Relaxed structures from a DFT study of the reaction H* + H* → H2(g) (recombinative desorption) at the two atoms of one dimer (Ge-H and Si-H) on otherwise clean Ge(001)-2×1

They can include metastable forms and reference structures, such as a clean host or a free molecule. Learned potentials proposed many of the starting structures, and made any amorphous part.

A slab (Ge111H34Si), relaxed in r2SCAN+rVV10 with the first 64 atoms held:
146
Lattice="16.001 0 0 0 16.001 0 0 0 22.5" pbc="T T F"
H 2 0.829 6
H 6 0.829 6
H 10.001 0.829 6
H 14.001 0.829 6
H 2 3.171 6
H 6 3.171 6
H 10.001 3.171 6
H 14.001 3.171 6
H 2 4.829 6
H 6 4.829 6
H 10.001 4.829 6
H 14.001 4.829 6
H 2 7.171 6
H 6 7.171 6
H 10.001 7.171 6
H 14.001 7.171 6
H 2 8.83 6
H 6 8.83 6
H 10.001 8.83 6
H 14.001 8.83 6
H 2 11.172 6
H 6 11.172 6
H 10.001 11.172 6
H 14.001 11.172 6
H 2 12.83 6
H 6 12.83 6
H 10.001 12.83 6
H 14.001 12.83 6
H 2 15.172 6
H 6 15.172 6
H 10.001 15.172 6
H 14.001 15.172 6
Ge 2 2 7
Ge 6 2 7
Ge 10.001 2 7
Ge 14.001 2 7
Ge 2 6 7
Ge 6 6 7
Ge 10.001 6 7
Ge 14.001 6 7
Ge 2 10.001 7
Ge 6 10.001 7
Ge 10.001 10.001 7
Ge 14.001 10.001 7
Ge 2 14.001 7
Ge 6 14.001 7
Ge 10.001 14.001 7
Ge 14.001 14.001 7
Ge 0 2 8.414
Ge 4 2 8.414
Ge 8.001 2 8.414
Ge 12.001 2 8.414
Ge 0 6 8.414
Ge 4 6 8.414
Ge 8.001 6 8.414
Ge 12.001 6 8.414
Ge 0 10.001 8.414
Ge 4 10.001 8.414
Ge 8.001 10.001 8.414
Ge 12.001 10.001 8.414
Ge 0 14.001 8.414
Ge 4 14.001 8.414
Ge 8.001 14.001 8.414
Ge 12.001 14.001 8.414
Ge 4.064 0 9.823
Ge 7.99 0 9.827
Ge 12.061 0 9.826
Ge 15.986 0 9.827
Ge 4.02 4.001 9.826
Ge 7.941 4 9.824
Ge 12.016 3.997 9.82
Ge 15.942 4 9.822
Ge 4.065 8 9.825
Ge 7.979 8 9.82
Ge 12.051 8 9.82
Ge 15.99 8.001 9.825
Ge 4.02 12 9.826
Ge 7.942 12.002 9.824
Ge 12.017 12.004 9.819
Ge 15.942 12.001 9.823
Ge 2.032 0.001 11.144
Ge 1.972 4.001 11.143
Ge 9.977 3.997 11.14
Ge 2.033 8.001 11.146
Ge 10.02 8 11.139
Ge 1.971 12.001 11.143
Ge 9.979 11.999 11.138
Ge 10.034 15.999 11.155
Ge 6.03 0 11.33
Ge 14.026 0.001 11.333
Ge 5.976 4.008 11.336
Ge 13.972 3.996 11.323
Ge 6.028 8.001 11.336
Ge 14.021 8.001 11.315
Ge 5.976 11.994 11.335
Ge 13.971 12.006 11.323
Ge 1.999 2.002 12.532
Ge 9.995 2.003 12.541
Ge 1.999 5.999 12.534
Ge 9.959 5.992 12.507
Ge 1.999 10.003 12.535
Ge 9.958 10.006 12.508
Ge 2 14.001 12.533
Ge 9.995 13.992 12.536
Ge 5.997 2.002 12.788
Ge 13.999 2.003 12.794
Ge 6.017 6.003 12.806
Ge 14.01 6.002 12.774
Ge 6.017 10 12.804
Ge 14.008 10 12.773
Ge 5.999 14 12.789
Ge 13.999 14 12.795
Ge 3.91 1.875 14.127
Ge 11.91 1.872 14.137
Ge 0.087 2.128 14.127
Ge 8.078 2.133 14.136
Ge 0.085 5.868 14.131
Ge 8.122 5.918 14.12
Ge 3.916 6.133 14.127
Ge 11.895 6.052 14.065
Ge 3.917 9.873 14.125
Ge 11.894 9.953 14.065
Ge 0.084 10.129 14.13
Ge 8.12 10.085 14.121
Ge 0.087 13.869 14.129
Ge 8.082 13.871 14.131
Ge 3.912 14.13 14.128
Ge 11.909 14.135 14.135
Ge 8.982 0.003 14.914
Ge 3.012 4.006 14.917
Ge 10.953 3.972 14.94
Ge 0.985 7.999 14.916
Ge 3.014 12 14.917
Ge 10.953 12.035 14.94
Ge 0.987 15.998 14.914
Ge 8.726 8.001 15.285
Si 11.174 8.003 15.281
Ge 3.377 0.002 15.739
Ge 11.371 0.003 15.745
Ge 0.62 3.996 15.743
Ge 8.572 4.027 15.733
Ge 3.373 8.003 15.738
Ge 0.621 12 15.744
Ge 8.571 11.979 15.732
H 11.736 8.001 16.663
H 8.272 7.999 16.756

A slab (Ge111H34Si), relaxed in r2SCAN+rVV10 with the first 64 atoms held:
146
Lattice="16.001 0 0 0 16.001 0 0 0 25" pbc="T T F"
H 2 0.829 6
H 6 0.829 6
H 10.001 0.829 6
H 14.001 0.829 6
H 2 3.171 6
H 6 3.171 6
H 10.001 3.171 6
H 14.001 3.171 6
H 2 4.829 6
H 6 4.829 6
H 10.001 4.829 6
H 14.001 4.829 6
H 2 7.171 6
H 6 7.171 6
H 10.001 7.171 6
H 14.001 7.171 6
H 2 8.83 6
H 6 8.83 6
H 10.001 8.83 6
H 14.001 8.83 6
H 2 11.172 6
H 6 11.172 6
H 10.001 11.172 6
H 14.001 11.172 6
H 2 12.83 6
H 6 12.83 6
H 10.001 12.83 6
H 14.001 12.83 6
H 2 15.172 6
H 6 15.172 6
H 10.001 15.172 6
H 14.001 15.172 6
Ge 2 2 7
Ge 6 2 7
Ge 10.001 2 7
Ge 14.001 2 7
Ge 2 6 7
Ge 6 6 7
Ge 10.001 6 7
Ge 14.001 6 7
Ge 2 10.001 7
Ge 6 10.001 7
Ge 10.001 10.001 7
Ge 14.001 10.001 7
Ge 2 14.001 7
Ge 6 14.001 7
Ge 10.001 14.001 7
Ge 14.001 14.001 7
Ge 0 2 8.414
Ge 4 2 8.414
Ge 8.001 2 8.414
Ge 12.001 2 8.414
Ge 0 6 8.414
Ge 4 6 8.414
Ge 8.001 6 8.414
Ge 12.001 6 8.414
Ge 0 10.001 8.414
Ge 4 10.001 8.414
Ge 8.001 10.001 8.414
Ge 12.001 10.001 8.414
Ge 0 14.001 8.414
Ge 4 14.001 8.414
Ge 8.001 14.001 8.414
Ge 12.001 14.001 8.414
Ge 4.063 0 9.824
Ge 7.99 0 9.829
Ge 12.062 0.001 9.825
Ge 15.986 0 9.828
Ge 4.018 4.002 9.826
Ge 7.939 3.999 9.825
Ge 12.015 3.998 9.82
Ge 15.941 4 9.822
Ge 4.064 8.001 9.826
Ge 7.979 8 9.82
Ge 12.052 8 9.82
Ge 15.99 8.002 9.826
Ge 4.02 11.999 9.827
Ge 7.942 12.001 9.825
Ge 12.017 12.004 9.818
Ge 15.941 12.001 9.823
Ge 2.032 0.001 11.146
Ge 1.97 4.003 11.143
Ge 9.976 3.996 11.141
Ge 2.034 8.002 11.146
Ge 10.021 7.998 11.137
Ge 1.97 12.002 11.143
Ge 9.979 11.993 11.137
Ge 10.036 15.997 11.156
Ge 6.03 0.001 11.331
Ge 14.026 0.001 11.334
Ge 5.974 4.008 11.336
Ge 13.97 3.996 11.324
Ge 6.029 8 11.336
Ge 14.021 8.003 11.317
Ge 5.976 11.995 11.335
Ge 13.97 12.007 11.324
Ge 1.997 2.004 12.531
Ge 9.991 2.001 12.541
Ge 1.998 6.001 12.535
Ge 9.956 5.993 12.505
Ge 1.997 10.004 12.535
Ge 9.957 10.002 12.507
Ge 1.998 14.001 12.534
Ge 9.992 13.987 12.532
Ge 5.992 2.003 12.79
Ge 13.997 2.003 12.794
Ge 6.015 6.002 12.806
Ge 14.008 6.001 12.773
Ge 6.017 10 12.804
Ge 14.006 10.002 12.773
Ge 5.998 13.999 12.789
Ge 13.997 14 12.796
Ge 3.907 1.873 14.128
Ge 11.907 1.871 14.135
Ge 0.085 2.128 14.125
Ge 8.074 2.134 14.139
Ge 0.084 5.868 14.129
Ge 8.12 5.918 14.12
Ge 3.915 6.131 14.129
Ge 11.894 6.054 14.061
Ge 3.918 9.871 14.122
Ge 11.892 9.952 14.066
Ge 0.081 10.13 14.13
Ge 8.12 10.083 14.12
Ge 0.084 13.868 14.132
Ge 8.082 13.872 14.125
Ge 3.912 14.131 14.128
Ge 11.906 14.137 14.132
Ge 8.977 0.005 14.912
Ge 3.01 4.005 14.918
Ge 10.949 3.973 14.931
Ge 0.986 8 14.91
Ge 3.015 11.998 14.911
Ge 10.948 12.036 14.93
Ge 0.985 15.997 14.915
Ge 8.725 8 15.287
Si 11.172 8.001 15.282
Ge 3.374 0 15.742
Ge 11.364 0.003 15.741
Ge 0.616 3.996 15.742
Ge 8.572 4.028 15.734
Ge 3.37 8.003 15.735
Ge 0.622 11.998 15.748
Ge 8.57 11.98 15.729
H 11.74 8 16.661
H 8.266 8 16.757

A slab (Ge111H32Si), relaxed in r2SCAN+rVV10 with the first 64 atoms held:
144
Lattice="16.001 0 0 0 16.001 0 0 0 25" pbc="T T F"
H 2 0.829 6
H 6 0.829 6
H 10.001 0.829 6
H 14.001 0.829 6
H 2 3.171 6
H 6 3.171 6
H 10.001 3.171 6
H 14.001 3.171 6
H 2 4.829 6
H 6 4.829 6
H 10.001 4.829 6
H 14.001 4.829 6
H 2 7.171 6
H 6 7.171 6
H 10.001 7.171 6
H 14.001 7.171 6
H 2 8.83 6
H 6 8.83 6
H 10.001 8.83 6
H 14.001 8.83 6
H 2 11.172 6
H 6 11.172 6
H 10.001 11.172 6
H 14.001 11.172 6
H 2 12.83 6
H 6 12.83 6
H 10.001 12.83 6
H 14.001 12.83 6
H 2 15.172 6
H 6 15.172 6
H 10.001 15.172 6
H 14.001 15.172 6
Ge 2 2 7
Ge 6 2 7
Ge 10.001 2 7
Ge 14.001 2 7
Ge 2 6 7
Ge 6 6 7
Ge 10.001 6 7
Ge 14.001 6 7
Ge 2 10.001 7
Ge 6 10.001 7
Ge 10.001 10.001 7
Ge 14.001 10.001 7
Ge 2 14.001 7
Ge 6 14.001 7
Ge 10.001 14.001 7
Ge 14.001 14.001 7
Ge 0 2 8.414
Ge 4 2 8.414
Ge 8.001 2 8.414
Ge 12.001 2 8.414
Ge 0 6 8.414
Ge 4 6 8.414
Ge 8.001 6 8.414
Ge 12.001 6 8.414
Ge 0 10.001 8.414
Ge 4 10.001 8.414
Ge 8.001 10.001 8.414
Ge 12.001 10.001 8.414
Ge 0 14.001 8.414
Ge 4 14.001 8.414
Ge 8.001 14.001 8.414
Ge 12.001 14.001 8.414
Ge 4.062 0 9.822
Ge 7.987 0 9.827
Ge 12.059 0 9.826
Ge 15.985 0 9.828
Ge 4.024 4.002 9.828
Ge 7.943 4.001 9.826
Ge 12.019 3.995 9.816
Ge 15.945 4 9.822
Ge 4.066 8 9.826
Ge 7.973 8.001 9.823
Ge 12.043 8 9.823
Ge 15.991 8.001 9.825
Ge 4.025 11.999 9.828
Ge 7.943 12 9.826
Ge 12.02 12.005 9.815
Ge 15.945 12.001 9.822
Ge 2.032 0.001 11.144
Ge 1.974 4.001 11.142
Ge 9.985 3.995 11.138
Ge 2.034 8.002 11.148
Ge 10.011 8 11.149
Ge 1.974 12.002 11.142
Ge 9.986 12.003 11.136
Ge 10.032 -0.001 11.154
Ge 6.026 0 11.329
Ge 14.023 0.001 11.334
Ge 5.98 4.015 11.343
Ge 13.973 3.992 11.319
Ge 6.024 8.001 11.344
Ge 14.016 8.001 11.311
Ge 5.98 11.987 11.344
Ge 13.972 12.011 11.319
Ge 1.997 2.002 12.533
Ge 9.988 2.001 12.54
Ge 1.997 5.998 12.534
Ge 9.925 5.99 12.522
Ge 1.998 10.005 12.536
Ge 9.923 10.011 12.522
Ge 1.998 14.001 12.532
Ge 9.988 13.996 12.536
Ge 5.992 2.002 12.786
Ge 13.997 2.004 12.796
Ge 6.026 6.008 12.824
Ge 14.017 6.003 12.766
Ge 6.026 9.994 12.822
Ge 14.017 10 12.765
Ge 5.993 14 12.787
Ge 13.997 13.999 12.798
Ge 3.909 1.874 14.128
Ge 11.905 1.868 14.135
Ge 0.085 2.129 14.129
Ge 8.069 2.134 14.134
Ge 0.085 5.866 14.133
Ge 11.924 6.016 14.109
Ge 3.915 6.134 14.126
Ge 3.917 9.869 14.127
Ge 11.923 9.99 14.108
Ge 0.085 10.131 14.133
Ge 0.086 13.868 14.129
Ge 8.073 13.868 14.132
Ge 3.908 14.127 14.128
Ge 11.903 14.138 14.134
Ge 8.118 5.986 14.176
Ge 8.117 10.018 14.177
Si 10.813 8.004 14.819
Ge 8.97 0.002 14.91
Ge 3.012 4.006 14.915
Ge 10.905 3.955 14.931
Ge 0.98 7.999 14.915
Ge 3.014 11.995 14.918
Ge 10.903 12.052 14.932
Ge 0.985 15.999 14.913
Ge 8.57 8.001 15.636
Ge 3.374 0 15.74
Ge 11.36 0.002 15.744
Ge 0.618 3.995 15.747
Ge 8.538 4.035 15.73
Ge 3.366 8.001 15.74
Ge 0.619 12.002 15.748
Ge 8.538 11.969 15.732

A slab (Ge111H34Si), relaxed in r2SCAN+rVV10 with the first 64 atoms held:
146
Lattice="16.001 0 0 0 16.001 0 0 0 22.5" pbc="T T F"
H 2 0.829 6
H 6 0.829 6
H 10.001 0.829 6
H 14.001 0.829 6
H 2 3.171 6
H 6 3.171 6
H 10.001 3.171 6
H 14.001 3.171 6
H 2 4.829 6
H 6 4.829 6
H 10.001 4.829 6
H 14.001 4.829 6
H 2 7.171 6
H 6 7.171 6
H 10.001 7.171 6
H 14.001 7.171 6
H 2 8.83 6
H 6 8.83 6
H 10.001 8.83 6
H 14.001 8.83 6
H 2 11.172 6
H 6 11.172 6
H 10.001 11.172 6
H 14.001 11.172 6
H 2 12.83 6
H 6 12.83 6
H 10.001 12.83 6
H 14.001 12.83 6
H 2 15.172 6
H 6 15.172 6
H 10.001 15.172 6
H 14.001 15.172 6
Ge 2 2 7
Ge 6 2 7
Ge 10.001 2 7
Ge 14.001 2 7
Ge 2 6 7
Ge 6 6 7
Ge 10.001 6 7
Ge 14.001 6 7
Ge 2 10.001 7
Ge 6 10.001 7
Ge 10.001 10.001 7
Ge 14.001 10.001 7
Ge 2 14.001 7
Ge 6 14.001 7
Ge 10.001 14.001 7
Ge 14.001 14.001 7
Ge 0 2 8.414
Ge 4 2 8.414
Ge 8.001 2 8.414
Ge 12.001 2 8.414
Ge 0 6 8.414
Ge 4 6 8.414
Ge 8.001 6 8.414
Ge 12.001 6 8.414
Ge 0 10.001 8.414
Ge 4 10.001 8.414
Ge 8.001 10.001 8.414
Ge 12.001 10.001 8.414
Ge 0 14.001 8.414
Ge 4 14.001 8.414
Ge 8.001 14.001 8.414
Ge 12.001 14.001 8.414
Ge 4.014 0 9.827
Ge 7.938 0 9.825
Ge 12.012 -0.001 9.827
Ge 15.936 0 9.824
Ge 4.061 4 9.822
Ge 7.988 3.998 9.821
Ge 12.063 3.999 9.823
Ge 15.983 4.002 9.827
Ge 4.01 8 9.825
Ge 7.948 8 9.818
Ge 12.021 8 9.821
Ge 15.936 8.001 9.824
Ge 4.061 12.001 9.822
Ge 7.988 12.004 9.822
Ge 12.063 12.002 9.823
Ge 15.983 12 9.827
Ge 1.967 0.002 11.145
Ge 2.031 4.003 11.143
Ge 10.029 4 11.14
Ge 1.965 8.002 11.147
Ge 9.976 8 11.136
Ge 2.031 12.003 11.144
Ge 10.029 12.001 11.141
Ge 9.966 -0.001 11.153
Ge 5.974 0 11.333
Ge 13.97 0 11.331
Ge 6.031 3.994 11.323
Ge 14.026 4.008 11.336
Ge 5.979 8 11.316
Ge 13.974 8 11.334
Ge 6.031 12.005 11.323
Ge 14.026 11.992 11.336
Ge 2.002 2.004 12.532
Ge 10.008 2.004 12.537
Ge 2 6.001 12.538
Ge 10.044 5.995 12.506
Ge 1.999 10.005 12.535
Ge 10.043 10.004 12.505
Ge 2.002 14.003 12.536
Ge 10.008 13.997 12.541
Ge 6.002 2.001 12.796
Ge 14.004 2.002 12.789
Ge 5.989 6.001 12.774
Ge 13.983 6.003 12.803
Ge 5.988 9.999 12.775
Ge 13.982 9.997 12.804
Ge 6.003 13.998 12.794
Ge 14.005 13.998 12.789
Ge 0.089 1.87 14.128
Ge 8.092 1.859 14.134
Ge 3.912 2.129 14.128
Ge 11.922 2.136 14.133
Ge 3.915 5.867 14.134
Ge 11.881 5.944 14.124
Ge 8.107 6.028 14.06
Ge 0.08 6.129 14.127
Ge 0.081 9.867 14.126
Ge 8.107 9.972 14.059
Ge 3.912 10.13 14.131
Ge 11.879 10.056 14.123
Ge 3.916 13.868 14.131
Ge 11.925 13.865 14.136
Ge 0.088 14.126 14.129
Ge 8.09 14.142 14.137
Ge 11.026 -0.001 14.918
Ge 0.983 4.001 14.915
Ge 9.051 3.955 14.93
Ge 3.013 7.998 14.913
Ge 0.983 11.994 14.916
Ge 9.05 12.046 14.931
Ge 3.015 15.998 14.912
Ge 8.87 8 15.314
Si 11.317 8 15.257
Ge 8.633 0.001 15.747
Ge 3.377 3.996 15.746
Ge 11.431 4.035 15.73
Ge 0.625 7.998 15.739
Ge 3.377 12 15.746
Ge 11.431 11.965 15.73
Ge 0.625 15.999 15.74
H 8.298 8 16.74
H 11.774 8.002 16.679

A slab (Ge111H34Si), relaxed in r2SCAN+rVV10 with the first 64 atoms held:
146
Lattice="16.001 0 0 0 16.001 0 0 0 25" pbc="T T F"
H 2 0.829 6
H 6 0.829 6
H 10.001 0.829 6
H 14.001 0.829 6
H 2 3.171 6
H 6 3.171 6
H 10.001 3.171 6
H 14.001 3.171 6
H 2 4.829 6
H 6 4.829 6
H 10.001 4.829 6
H 14.001 4.829 6
H 2 7.171 6
H 6 7.171 6
H 10.001 7.171 6
H 14.001 7.171 6
H 2 8.83 6
H 6 8.83 6
H 10.001 8.83 6
H 14.001 8.83 6
H 2 11.172 6
H 6 11.172 6
H 10.001 11.172 6
H 14.001 11.172 6
H 2 12.83 6
H 6 12.83 6
H 10.001 12.83 6
H 14.001 12.83 6
H 2 15.172 6
H 6 15.172 6
H 10.001 15.172 6
H 14.001 15.172 6
Ge 2 2 7
Ge 6 2 7
Ge 10.001 2 7
Ge 14.001 2 7
Ge 2 6 7
Ge 6 6 7
Ge 10.001 6 7
Ge 14.001 6 7
Ge 2 10.001 7
Ge 6 10.001 7
Ge 10.001 10.001 7
Ge 14.001 10.001 7
Ge 2 14.001 7
Ge 6 14.001 7
Ge 10.001 14.001 7
Ge 14.001 14.001 7
Ge 0 2 8.414
Ge 4 2 8.414
Ge 8.001 2 8.414
Ge 12.001 2 8.414
Ge 0 6 8.414
Ge 4 6 8.414
Ge 8.001 6 8.414
Ge 12.001 6 8.414
Ge 0 10.001 8.414
Ge 4 10.001 8.414
Ge 8.001 10.001 8.414
Ge 12.001 10.001 8.414
Ge 0 14.001 8.414
Ge 4 14.001 8.414
Ge 8.001 14.001 8.414
Ge 12.001 14.001 8.414
Ge 4.015 0 9.827
Ge 7.939 0 9.825
Ge 12.012 -0.001 9.827
Ge 15.936 0 9.824
Ge 4.061 4 9.822
Ge 7.988 3.998 9.821
Ge 12.062 3.999 9.823
Ge 15.983 4.002 9.827
Ge 4.011 8 9.825
Ge 7.948 8 9.818
Ge 12.021 8 9.821
Ge 15.936 8.001 9.824
Ge 4.06 12.001 9.822
Ge 7.988 12.004 9.821
Ge 12.063 12.002 9.823
Ge 15.983 12.001 9.827
Ge 1.967 0.002 11.144
Ge 2.031 4.003 11.144
Ge 10.028 4.001 11.14
Ge 1.966 8.002 11.147
Ge 9.977 8 11.136
Ge 2.03 12.003 11.144
Ge 10.029 12.002 11.142
Ge 9.966 0 11.153
Ge 5.974 -0.001 11.334
Ge 13.97 0 11.331
Ge 6.031 3.994 11.323
Ge 14.026 4.008 11.336
Ge 5.979 8 11.316
Ge 13.974 8 11.334
Ge 6.031 12.005 11.323
Ge 14.026 11.992 11.336
Ge 2.001 2.003 12.531
Ge 10.008 2.004 12.537
Ge 1.999 6.001 12.538
Ge 10.043 5.995 12.506
Ge 2 10.005 12.534
Ge 10.043 10.005 12.505
Ge 2.001 14.003 12.535
Ge 10.008 13.998 12.542
Ge 6.003 2.001 12.796
Ge 14.004 2.001 12.79
Ge 5.989 6 12.774
Ge 13.983 6.003 12.803
Ge 5.988 9.998 12.775
Ge 13.982 9.997 12.804
Ge 6.003 13.998 12.795
Ge 14.004 13.998 12.789
Ge 0.09 1.87 14.128
Ge 8.093 1.858 14.135
Ge 3.912 2.127 14.127
Ge 11.922 2.134 14.134
Ge 3.915 5.866 14.134
Ge 11.881 5.945 14.124
Ge 8.107 6.027 14.06
Ge 0.08 6.128 14.127
Ge 0.082 9.867 14.126
Ge 8.107 9.973 14.06
Ge 3.911 10.128 14.131
Ge 11.879 10.056 14.124
Ge 3.915 13.867 14.131
Ge 11.924 13.866 14.138
Ge 0.088 14.126 14.129
Ge 8.091 14.141 14.138
Ge 11.024 -0.001 14.921
Ge 0.983 4.001 14.917
Ge 9.052 3.954 14.932
Ge 3.013 7.996 14.915
Ge 0.984 11.994 14.916
Ge 9.051 12.045 14.934
Ge 3.014 15.997 14.913
Ge 8.87 8 15.314
Si 11.316 8.001 15.257
Ge 8.632 0 15.749
Ge 3.377 3.994 15.746
Ge 11.432 4.034 15.73
Ge 0.625 7.998 15.739
Ge 3.377 11.999 15.746
Ge 11.431 11.965 15.731
Ge 0.624 15.999 15.741
H 8.297 7.999 16.74
H 11.774 8.001 16.679
